Relaxed surfaces of Pt2BF24P7 (R3m)

Miller indices refer to the conventional cell with roughly a = 11.8 Å, c = 28.1 Å. A slab's termination, or an adsorbate's site, needn't be the most stable one. Unless it was free, the lattice is the bulk crystal's, which may come from another functional.

A (0001) slab (4 B, 96 F, 28 P and 8 Pt atoms), relaxed in r2SCAN+rVV10 with the first 77 atoms held:
136
Lattice="11.5379 0 0 -5.769 9.9921 0 0 0 32.1616" pbc="T T F"
F 4.603 0.493 11.585
F 6.935 0.493 11.585
F 2.728 3.74 11.585
F 8.81 3.74 11.585
F 3.894 5.76 11.585
F 7.644 5.76 11.585
F 1.177 0.679 11.752
F 10.361 0.679 11.752
F 5.769 8.633 11.752
P 5.769 1.129 12.402
P 3.862 4.432 12.402
P 7.676 4.432 12.402
Pt 5.769 3.331 12.627
P 0 6.661 13.034
F 5.769 0.156 13.611
F 3.019 4.918 13.611
F 8.519 4.918 13.611
F 0 5.302 13.795
F -1.177 7.341 13.795
F 1.177 7.341 13.795
F 3.038 0.413 14.004
F 8.5 0.413 14.004
F 1.877 2.425 14.004
F 9.661 2.425 14.004
F 4.608 7.154 14.004
F 6.93 7.154 14.004
P 1.902 1.098 14.826
P 9.636 1.098 14.826
P 5.769 7.796 14.826
Pt 0 0 15.06
F 5.769 2.016 15.812
B 5.769 3.331 15.8
F 4.63 3.988 15.812
F 6.908 3.988 15.812
F 2.738 1.581 16.042
F 8.8 1.581 16.042
F 5.769 6.831 16.042
F -1.174 4.089 16.12
F 1.174 4.089 16.12
F -2.815 6.93 16.12
F 2.815 6.93 16.12
F -1.64 8.964 16.12
F 1.64 8.964 16.12
P 0 4.569 17.024
P -1.812 7.708 17.024
P 1.812 7.708 17.024
Pt 0 6.661 17.776
F 0 3.386 18.036
F -2.837 8.299 18.036
F 2.837 8.299 18.036
F 4.592 0.725 18.226
F 6.946 0.725 18.226
F 2.924 3.614 18.226
F 8.614 3.614 18.226
F 4.101 5.653 18.226
F 7.437 5.653 18.226
B 0 0 18.287
F 1.14 0.658 18.296
F 10.398 0.658 18.296
F 5.769 8.676 18.296
P 5.769 1.223 19.115
P 3.944 4.384 19.115
P 7.594 4.384 19.115
Pt 5.769 3.331 19.824
P 0 6.661 19.992
F 5.769 0.058 20.15
F 2.934 4.967 20.15
F 8.604 4.967 20.15
F 3.041 0.409 20.595
F 8.497 0.409 20.595
F 1.875 2.429 20.595
F 9.663 2.429 20.595
F 4.603 7.154 20.595
F 6.935 7.154 20.595
F 0 5.303 20.762
F -1.177 7.341 20.762
F 1.177 7.341 20.762
F 2.786 0.256 7.054
F 8.752 0.256 7.054
F 1.614 2.285 7.054
F 9.924 2.285 7.054
F 4.597 7.452 7.054
F 6.941 7.452 7.054
P 1.805 1.042 7.973
P 9.733 1.042 7.973
P 5.769 7.908 7.973
Pt 0 0 8.757
F 2.846 1.643 8.961
F 8.692 1.643 8.961
F 5.769 6.706 8.961
F -1.175 4.095 9.165
F 1.175 4.095 9.165
F -2.81 6.927 9.165
F 2.81 6.927 9.165
F -1.635 8.962 9.165
F 1.635 8.962 9.165
F 5.769 2.016 9.336
F 4.631 3.988 9.336
F 6.907 3.988 9.336
B 5.769 3.331 9.353
P 0 4.57 10.072
P -1.811 7.707 10.072
P 1.811 7.707 10.072
Pt 0 6.661 10.822
P 0 0 10.976
F 0 3.374 11.072
F -2.847 8.305 11.072
F 2.847 8.305 11.072
P 1.907 1.101 21.409
P 9.631 1.101 21.409
P 5.769 7.79 21.409
Pt 0 0 21.633
P 5.769 3.331 22.054
F 2.753 1.589 22.615
F 8.785 1.589 22.615
F 5.769 6.814 22.615
F 5.769 1.97 22.811
F 4.591 4.011 22.811
F 6.947 4.011 22.811
F -1.165 3.728 23.177
F 1.165 3.728 23.177
F -3.123 7.119 23.177
F 3.123 7.119 23.177
F -1.958 9.137 23.177
F 1.958 9.137 23.177
P 0 4.465 23.91
P -1.902 7.76 23.91
P 1.902 7.76 23.91
Pt 0 6.661 24.015
B 0 0 24.747
F 1.138 0.657 24.768
F 10.4 0.657 24.768
F 5.769 8.678 24.768
F 0 3.645 25.233
F -2.613 8.17 25.233
F 2.613 8.17 25.233

A (11-20) slab (4 B, 96 F, 28 P and 8 Pt atoms), relaxed in r2SCAN+rVV10:
136
Lattice="11.2051 0 0 -0.6754 16.0693 0 0 0 26.0706" pbc="T T F"
F 4.378 6.919 7.099
F 9.645 10.651 7.113
F 5.944 14.969 7.246
F 1.109 2.964 7.324
F 9.964 3 7.3
F 6.699 7.201 7.432
F 0.728 11.187 7.351
F 3.607 14.755 7.357
F 5.588 5.26 8.208
P 5.432 6.81 8.241
F -0.131 9.148 8.192
P 10.749 10.671 8.209
P -0.078 2.833 8.322
P 4.837 14.713 8.309
F 11.099 1.283 8.443
F 4.985 13.17 8.429
F 2.711 9.742 8.807
F 7.877 13.475 8.827
F 2.68 1.073 8.934
F 8.276 1.153 8.939
F 8.38 5.319 8.865
F 2.743 5.298 9.022
F 7.988 9.198 9.04
F 2.097 12.951 9.186
F 3.879 2.754 10.049
P 8.865 13.402 10.034
F 9.378 14.867 9.991
P 3.686 1.207 10.116
P 7.276 1.227 10.133
P 9.318 5.392 10.108
P 3.579 9.531 10.089
F 6.889 10.877 10.116
Pt 10.253 11.681 10.126
Pt 4.813 15.977 10.145
F 7.093 2.775 10.161
Pt -0.086 4.091 10.16
P 1.713 5.383 10.195
F 1.539 6.936 10.198
F 9.498 6.938 10.152
Pt 4.96 7.812 10.16
B 7.607 9.774 10.16
F 0.984 14.645 10.223
F 4.089 10.987 10.255
B 1.701 13.545 10.291
F 2.394 9.564 11.105
F 8.224 5.26 11.209
F 7.79 13.553 11.155
F 8.308 1.103 11.293
F 2.662 1.162 11.287
F 7.948 9.252 11.318
F 2.729 5.277 11.376
F 2.044 13.052 11.459
F 11.108 1.235 11.756
F 5.003 13.174 11.83
P 11.083 2.779 11.955
F 10.816 9.128 12.042
P 10.704 10.684 12.05
P 4.924 14.722 11.976
F 5.582 5.254 12.085
P 5.42 6.807 12.074
F 4.384 2.754 12.876
F 9.868 2.853 12.926
F 6.685 7.184 12.89
F 0.773 11 12.877
F 9.624 14.905 12.853
F 1.016 2.883 13.012
F 3.77 14.785 13.02
F 6.119 14.905 12.961
F 9.71 6.75 13.051
F 0.854 6.87 13.11
F 3.928 10.887 13.144
F 6.281 10.917 13.058
F 6.714 2.966 13.193
F 4.359 6.87 13.218
F 9.648 10.788 13.194
F 0.745 15.219 13.181
F 5.552 1.093 14.028
P 5.439 2.649 14.021
F -0.358 13.289 13.986
P -0.521 14.842 13.997
P 10.864 6.687 14.094
P 5.143 10.813 14.116
F 10.943 5.139 14.241
F 5.168 9.269 14.315
F 7.985 5.018 14.612
F 7.994 13.311 14.694
F 2.683 1.217 14.753
F 2.368 9.137 14.778
F 7.927 9.197 14.783
F 2.525 5.518 14.916
F 2.284 13.295 14.862
F 8.335 1.53 14.966
F 10.029 2.953 15.816
B 7.641 5.51 15.78
F 6.925 6.61 15.848
B 2.342 1.74 15.911
Pt 4.988 3.647 15.945
Pt 10.754 7.942 15.925
P 1.336 9.262 15.938
F 1.153 10.81 15.91
Pt 5.179 12.126 15.91
P 6.978 13.418 15.876
F 3.557 14.973 15.919
F 6.804 14.97 15.873
Pt 10.225 15.847 15.911
P 9.52 1.496 15.981
F 1.624 2.842 15.954
P 3.6 5.367 16.036
P 8.951 9.242 15.954
F 9.144 10.789 16.021
P 3.378 13.427 15.962
F 4.113 6.832 16.08
F 8.037 4.916 16.884
F 2.724 1.164 17.031
F 8.007 13.333 17.049
F 7.945 9.107 17.136
F 2.336 9.188 17.131
F 2.612 5.441 17.244
F 2.44 13.354 17.205
F 8.651 1.707 17.264
F 10.925 5.136 17.642
F 5.159 9.317 17.627
P 5.187 10.867 17.749
P 10.778 6.678 17.762
P -0.508 14.844 17.829
F 5.809 1.114 17.878
P 5.484 2.636 17.861
F -0.353 13.294 17.863
F 0.758 15.236 18.639
F 6.668 3.152 18.719
F 9.547 6.72 18.713
F 6.374 10.998 18.747
F 0.679 6.935 18.824
F 4.024 11.035 18.77
F 4.381 2.616 18.958
F 9.643 14.954 18.972

A (0001) slab (4 B, 96 F, 28 P and 8 Pt atoms), relaxed in r2SCAN+rVV10 with the first 74 atoms held:
136
Lattice="11.5379 0 0 -5.769 9.9921 0 0 0 32.0311" pbc="T T F"
F 4.592 0.725 11.332
F 6.946 0.725 11.332
F 2.924 3.614 11.332
F 8.614 3.614 11.332
F 4.101 5.653 11.332
F 7.437 5.653 11.332
P 5.769 1.223 12.221
P 3.944 4.384 12.221
P 7.594 4.384 12.221
Pt 5.769 3.331 12.93
P 0 6.661 13.097
F 5.769 0.058 13.255
F 2.934 4.967 13.255
F 8.604 4.967 13.255
F 3.041 0.409 13.7
F 8.497 0.409 13.7
F 1.875 2.429 13.7
F 9.663 2.429 13.7
F 4.603 7.154 13.7
F 6.935 7.154 13.7
F 0 5.303 13.868
F -1.177 7.341 13.868
F 1.177 7.341 13.868
P 1.907 1.101 14.518
P 9.631 1.101 14.518
P 5.769 7.79 14.518
Pt 0 0 14.743
P 5.769 3.331 15.15
F 2.75 1.588 15.727
F 8.788 1.588 15.727
F 5.769 6.817 15.727
F 5.769 1.971 15.911
F 4.592 4.01 15.911
F 6.946 4.01 15.911
F -1.161 3.824 16.12
F 1.161 3.824 16.12
F -3.038 7.075 16.12
F 3.038 7.075 16.12
F -1.877 9.086 16.12
F 1.877 9.086 16.12
P 0 4.465 16.942
P -1.902 7.759 16.942
P 1.902 7.759 16.942
Pt 0 6.661 17.176
B 0 0 17.915
F 1.139 0.658 17.927
F 10.399 0.658 17.927
F 5.769 8.677 17.927
F 4.595 0.759 18.236
F 6.943 0.759 18.236
F 0 3.5 18.157
F 2.954 3.6 18.236
F 8.584 3.6 18.236
F 4.129 5.634 18.236
F 7.409 5.634 18.236
F -2.738 8.242 18.157
F 2.738 8.242 18.157
P 5.769 1.238 19.139
P 3.957 4.377 19.139
P 7.581 4.377 19.139
Pt 5.769 3.331 19.892
F 5.769 0.055 20.151
F 2.932 4.969 20.151
F 8.606 4.969 20.151
F 2.845 0.284 20.342
F 8.693 0.284 20.342
F 1.668 2.322 20.342
F 9.87 2.322 20.342
F 4.592 7.386 20.342
F 6.946 7.386 20.342
F 0 5.345 20.412
B 0 6.661 20.402
F -1.14 7.319 20.412
F 1.14 7.319 20.412
F 3.06 0.426 7.07
F 8.478 0.426 7.07
F 1.899 2.437 7.07
F 9.639 2.437 7.07
F 4.608 7.129 7.07
F 6.93 7.129 7.07
P 1.908 1.101 7.875
P 9.63 1.101 7.875
P 5.769 7.789 7.875
Pt 0 0 8.084
F 5.769 2.017 8.91
B 5.769 3.331 8.914
F 4.632 3.987 8.91
F 6.906 3.987 8.91
F 2.713 1.566 9.118
F 8.825 1.566 9.118
F 5.769 6.86 9.118
F -1.172 4.12 9.191
F 1.172 4.12 9.191
F -2.787 6.917 9.191
F 2.787 6.917 9.191
F -1.615 8.947 9.191
F 1.615 8.947 9.191
P 0 4.578 10.108
P -1.804 7.703 10.108
P 1.804 7.703 10.108
Pt 0 6.661 10.885
F 0 3.374 11.095
F -2.847 8.305 11.095
F 2.847 8.305 11.095
B 0 0 11.39
F 1.139 0.658 11.398
F 10.399 0.658 11.398
F 5.769 8.676 11.398
P 1.825 1.053 21.229
P 9.713 1.053 21.229
P 5.769 7.885 21.229
Pt 0 0 21.943
P 5.769 3.331 22.117
F 2.836 1.637 22.261
F 8.702 1.637 22.261
F 5.769 6.718 22.261
F -1.167 3.729 22.816
F 1.167 3.729 22.816
F -3.123 7.117 22.816
F 3.123 7.117 22.816
F -1.956 9.138 22.816
F 1.956 9.138 22.816
F 5.769 1.972 22.881
F 4.592 4.01 22.881
F 6.946 4.01 22.881
P 0 4.462 23.543
P -1.904 7.761 23.543
P 1.904 7.761 23.543
Pt 0 6.661 23.647
P 0 0 24.164
F 1.177 0.68 24.926
F 10.361 0.68 24.926
F 0 3.647 24.869
F -2.611 8.169 24.869
F 2.611 8.169 24.869
F 5.769 8.633 24.926

A (10-11) slab (4 B, 96 F, 28 P and 8 Pt atoms), relaxed in r2SCAN+rVV10 with the first 94 atoms held:
136
Lattice="11.2051 0 0 -5.2649 9.8912 0 0 0 35.3838" pbc="T T F"
F 3.234 0.004 11.732
F 0.353 5.162 11.677
F 7.457 7.035 11.732
F 1.549 7.154 11.677
F 8.804 0.069 11.779
F 2.084 2.055 11.756
F 10.016 2.088 11.779
F 5.105 7.086 11.756
F -0.783 7.2 12.079
F -2.338 4.687 12.2
F 0.704 9.752 12.2
F 3.202 4.806 12.283
Pt 6.007 3.122 12.522
P 0.481 6.44 12.564
P 5.99 1.018 13.243
P 7.856 4.125 13.243
P 4.225 4.192 13.29
F 1.517 0.449 13.961
F 6.257 8.341 13.961
F 4.824 0.523 14.148
F 7.179 0.505 14.108
F 8.868 3.317 14.108
F 7.746 5.387 14.148
F 3.202 3.434 14.195
F 4.414 5.451 14.195
F 10.392 0.488 14.348
F -2.048 7.959 14.592
F 0.353 2.973 14.726
Pt 0.946 6.161 14.704
F 3.482 8.182 14.726
P -4.816 9.622 14.841
P 0.481 4.222 15.653
P 2.439 7.483 15.653
B -1.649 7.719 15.823
F -2.048 6.63 16.444
F -0.874 8.584 16.444
F 6.245 1.606 16.482
F 7.457 3.624 16.482
F 5.105 3.663 16.523
F -0.783 4.006 16.527
F 2.036 8.7 16.527
F 1.549 3.61 16.613
F 3.482 6.828 16.613
F 9.176 1.219 16.856
F 3.448 1.477 17.007
F 6.257 6.154 17.007
Pt -4.343 9.337 16.985
P 6.284 2.955 17.258
P 2.412 0.776 17.94
P 6.389 7.397 17.94
B 9.576 0.978 18.085
F -0.857 1.843 18.706
F 3.911 9.782 18.706
F 2.018 1.995 18.815
F 5.127 7.172 18.815
F 3.448 0.116 18.902
F 0.704 4.936 18.908
F 7.457 6.793 18.902
F 1.914 6.95 18.908
F -0.441 6.994 18.912
F -2.031 4.538 19.192
F 3.539 4.604 19.239
F 0.98 9.552 19.192
Pt 6.34 2.922 19.48
P 0.725 6.294 19.671
P 6.284 0.826 20.223
P 8.163 3.956 20.223
P 4.555 3.994 20.25
F 1.549 0.424 21.049
F 6.294 8.324 21.049
F 7.457 0.305 21.104
F 5.105 0.357 21.128
F 9.174 3.166 21.104
F 8.024 5.217 21.128
F 3.539 3.231 21.152
F 4.751 5.249 21.152
F 10.422 0.47 21.452
F 0.704 3.023 21.572
F 3.603 7.849 21.572
F -2.063 7.968 21.655
Pt 0.742 6.284 21.894
P -4.784 9.602 21.936
P 0.725 4.18 22.615
P 2.591 7.287 22.615
P -1.04 7.354 22.663
F 6.257 1.612 23.334
F 7.457 3.611 23.334
F -0.441 3.685 23.521
F 1.914 3.667 23.48
F 3.603 6.479 23.48
F 2.481 8.549 23.521
F -2.063 6.596 23.567
F -0.851 8.613 23.567
F 5.127 3.65 23.72
F 1.588 0.419 7.136
F 10.44 0.459 7.132
F 6.316 8.293 7.136
P -4.866 9.652 7.894
F 5.984 1.765 9.535
F 4.839 3.823 9.534
F 7.194 3.78 9.535
F 3.224 1.374 9.819
F 6.242 6.4 9.819
F 8.796 1.447 9.874
Pt -4.871 9.654 10.118
P 6.004 3.124 10.293
P 2.216 0.79 10.856
P 9.818 0.833 10.878
P 6.285 7.564 10.856
F 9.118 1.254 23.873
Pt -4.348 9.34 24.087
P 6.392 2.89 24.217
F 3.494 1.438 24.305
F 6.313 6.132 24.305
P 2.332 0.793 25.123
B 9.48 1.036 25.118
P 6.336 7.46 25.123
F -0.955 1.901 25.743
F 3.813 9.841 25.743
F 1.831 2.053 25.879
F 4.988 7.31 25.879
F 3.679 4.52 25.978
F 3.227 0.188 26.25
Pt 6.913 2.578 26.337
F 7.29 6.954 26.25
F -1.876 4.791 26.43
F 0.829 9.296 26.43
B 4.212 4.2 27.134
P 6.415 0.647 27.314
P 8.383 3.925 27.314
F 3.88 3.072 27.723
F 5.051 5.022 27.723
F -1.718 3.284 28.207
F 2.234 9.865 28.207
F 5.217 0.568 28.297
F 7.89 5.019 28.297

A (10-14) slab (4 B, 96 F, 28 P and 8 Pt atoms), relaxed in r2SCAN+rVV10 with the first 53 atoms held:
136
Lattice="11.5379 0 0 0 16.0835 0 0 0 26.7097" pbc="T T F"
F 4.129 0.786 11.066
F 7.409 0.786 11.066
P 3.957 2.333 11.111
P 7.581 2.333 11.111
Pt 5.769 3.621 11.148
F 1.877 12.825 11.248
F 9.661 12.825 11.248
P 1.902 14.384 11.186
P 9.636 14.384 11.186
F 2.835 6.355 12.165
F 8.703 6.355 12.165
F 2.932 2.41 12.281
F 8.606 2.41 12.281
F 3.019 10.539 12.319
F 8.519 10.539 12.319
F 5.769 14.176 12.516
F 2.738 14.665 12.463
F 8.8 14.665 12.463
F 0 2.244 12.708
F 0 10.324 12.687
P 0 8.772 12.818
F 5.769 6.42 12.86
P 5.769 4.863 12.983
B 5.769 13.08 13.243
B 0 1.149 13.437
F 4.63 12.542 13.621
F 6.908 12.542 13.621
F 4.592 0.514 13.793
F 6.946 0.514 13.793
F 1.14 0.609 13.814
F 10.398 0.609 13.814
F 1.166 4.792 13.759
F 10.372 4.792 13.759
F 1.177 8.635 13.829
F 10.361 8.635 13.829
F 4.608 8.907 13.897
F 6.93 8.907 13.897
F 1.174 12.631 13.933
F 10.364 12.631 13.933
F 4.592 4.732 14.002
F 6.946 4.732 14.002
P 5.769 0.599 14.808
P 0 4.723 14.792
P 5.769 8.836 14.938
F 5.769 2.145 15.012
P 0 12.74 14.95
F 0 14.287 15.126
F 0 6.207 15.249
F 5.769 10.316 15.404
F 2.924 14.204 15.411
F 8.614 14.204 15.411
F 3.041 2.103 15.578
F 8.497 2.103 15.578
F 5.769 10.531 7.164
B 5.769 9.454 7.917
F 1.176 8.645 8.144
F 10.362 8.645 8.144
F 4.603 13.106 8.139
F 6.935 13.106 8.139
F 1.162 1.052 8.26
F 10.376 1.052 8.26
F 4.597 4.748 8.305
F 6.941 4.748 8.305
F 4.63 8.901 8.268
F 6.908 8.901 8.268
P 0 8.794 9.153
P 5.769 13.014 9.164
P 0 1.002 9.297
P 5.769 4.893 9.319
F 0 10.344 9.273
F 5.769 6.443 9.452
F 0 2.488 9.745
F 5.769 14.48 9.67
F 2.84 6.386 9.811
F 8.698 6.386 9.811
F 2.957 2.459 9.922
F 8.581 2.459 9.922
F 2.726 10.353 9.987
F 8.812 10.353 9.987
F 3.035 14.485 10.118
F 8.503 14.485 10.118
Pt 5.769 11.308 10.593
Pt 0 15.42 10.756
F 1.667 4.706 10.956
F 9.871 4.706 10.956
P 1.821 6.257 10.984
P 9.717 6.257 10.984
Pt 0 7.526 10.988
P 3.867 10.264 11.047
P 7.671 10.264 11.047
F 3.92 8.707 11.13
F 7.618 8.707 11.13
F 2.802 10.205 15.589
F 8.736 10.205 15.589
F 2.697 6.117 15.905
F 8.841 6.117 15.905
Pt 0 3.019 16.195
Pt 5.769 7.155 16.367
F 4.119 12.515 16.54
F 7.419 12.515 16.54
P 1.892 1.964 16.621
P 9.646 1.964 16.621
P 3.953 14.063 16.572
P 7.585 14.063 16.572
Pt 5.769 15.341 16.576
F 1.854 0.404 16.66
F 9.684 0.404 16.66
F 1.576 8.595 16.79
F 9.962 8.595 16.79
P 1.79 10.139 16.77
P 9.748 10.139 16.77
Pt 0 11.455 16.763
P 3.898 6.13 16.903
P 7.64 6.13 16.903
F 3.934 4.585 17.141
F 7.604 4.585 17.141
F 2.956 14.138 17.769
F 8.582 14.138 17.769
F 2.704 2.196 17.924
F 8.834 2.196 17.924
F 2.817 10.224 17.941
F 8.721 10.224 17.941
F 0 6.177 18.063
F 5.769 2.078 18.243
F 3.137 6.542 18.197
F 8.401 6.542 18.197
P 5.769 0.531 18.404
F 0 14.316 18.376
P 0 12.769 18.558
B 0 5.011 18.664
F 1.138 4.435 18.986
F 10.4 4.435 18.986
F 4.593 0.405 19.415
F 6.945 0.405 19.415
F 1.174 12.664 19.577
F 10.364 12.664 19.577
